Relaxed surfaces of Sn5Ta4O15 (P-3m1)

Miller indices refer to the conventional cell with roughly a = 5.6 Å, c = 11.6 Å. A slab's termination, or an adsorbate's site, needn't be the most stable one. Unless it was free, the lattice is the bulk crystal's, which may come from another functional.

A (0001) slab with OH added as an adsorbate (1 H, 16 O, 5 Sn and 4 Ta atoms, net moment 0.8 μB), relaxed in r2SCAN with the first 18 atoms held:
26
Lattice="5.6308 0 0 -2.8154 4.8764 0 0 0 26.6081" pbc="T T F"
Sn 0 3.251 6.2
O 0 1.677 7.568
O -1.363 4.038 7.568
O 1.363 4.038 7.568
Ta 0 0 8.494
Sn 0 3.251 9.339
O 1.372 0.792 9.822
O 4.259 0.792 9.822
O 2.815 3.292 9.822
Ta 2.815 1.625 10.871
Sn 0 0 12.054
O 2.815 0 12.054
O -1.408 2.438 12.054
O 1.408 2.438 12.054
Ta 0 3.251 13.237
O 0 1.584 14.286
O -1.444 4.084 14.286
O 1.444 4.084 14.286
Sn 2.789 1.657 15.279
Ta 0.023 0.04 15.572
O 1.462 0.787 16.513
O 4.239 0.94 16.572
O 2.855 3.243 16.594
H -0.204 4.092 17.517
O -0.162 3.395 18.184
Sn 3.823 2.291 18.334

A (0001) slab with OH added as an adsorbate (1 H, 16 O, 5 Sn and 4 Ta atoms, net moment 1 μB), relaxed in r2SCAN with the first 18 atoms held:
26
Lattice="5.6308 0 0 -2.8154 4.8764 0 0 0 26.6081" pbc="T T F"
Sn 0 3.251 6.2
O 0 1.677 7.568
O -1.363 4.038 7.568
O 1.363 4.038 7.568
Ta 0 0 8.494
Sn 0 3.251 9.339
O 1.372 0.792 9.822
O 4.259 0.792 9.822
O 2.815 3.292 9.822
Ta 2.815 1.625 10.871
Sn 0 0 12.054
O 2.815 0 12.054
O -1.408 2.438 12.054
O 1.408 2.438 12.054
Ta 0 3.251 13.237
O 0 1.584 14.286
O -1.444 4.084 14.286
O 1.444 4.084 14.286
Sn 3.466 1.198 14.779
Ta -2.407 4.635 15.905
O 2.903 2.764 16.09
O 2.062 0.5 16.371
O 4.611 0.878 16.563
Sn 3.146 1.707 17.888
O -2.289 4.067 17.959
H -1.891 4.675 18.588

A (0001) slab with OH added as an adsorbate (1 H, 16 O, 5 Sn and 4 Ta atoms, net moment 1 μB), relaxed in r2SCAN with the first 18 atoms held:
26
Lattice="5.6308 0 0 -2.8154 4.8764 0 0 0 26.6081" pbc="T T F"
Sn 0 3.251 6.2
O 0 1.677 7.568
O -1.363 4.038 7.568
O 1.363 4.038 7.568
Ta 0 0 8.494
Sn 0 3.251 9.339
O 1.372 0.792 9.822
O 4.259 0.792 9.822
O 2.815 3.292 9.822
Ta 2.815 1.625 10.871
Sn 0 0 12.054
O 2.815 0 12.054
O -1.408 2.438 12.054
O 1.408 2.438 12.054
Ta 0 3.251 13.237
O 0 1.584 14.286
O -1.444 4.084 14.286
O 1.444 4.084 14.286
Sn 2.729 1.618 14.752
Ta 5.614 0 15.62
O 1.485 0.85 16.475
O 2.816 3.196 16.539
O 4.205 0.823 16.594
Sn 2.882 1.667 17.894
O -1.35 2.525 19.104
H 4.012 2.464 20.027

A (0001) slab (15 O, 5 Sn and 4 Ta atoms), relaxed in r2SCAN with the first 18 atoms held:
24
Lattice="5.6308 0 0 -2.8154 4.8764 0 0 0 26.6081" pbc="T T F"
Sn 0 3.251 6.2
O 0 1.677 7.568
O -1.363 4.038 7.568
O 1.363 4.038 7.568
Ta 0 0 8.494
Sn 0 3.251 9.339
O 1.372 0.792 9.822
O 4.259 0.792 9.822
O 2.815 3.292 9.822
Ta 2.815 1.625 10.871
Sn 0 0 12.054
O 2.815 0 12.054
O -1.408 2.438 12.054
O 1.408 2.438 12.054
Ta 0 3.251 13.237
O 0 1.584 14.286
O -1.444 4.084 14.286
O 1.444 4.084 14.286
Sn 2.816 1.628 14.767
Ta 0 0.002 15.614
O 1.451 0.84 16.54
O 4.177 0.836 16.54
O 2.818 3.201 16.539
Sn 2.815 1.626 17.907
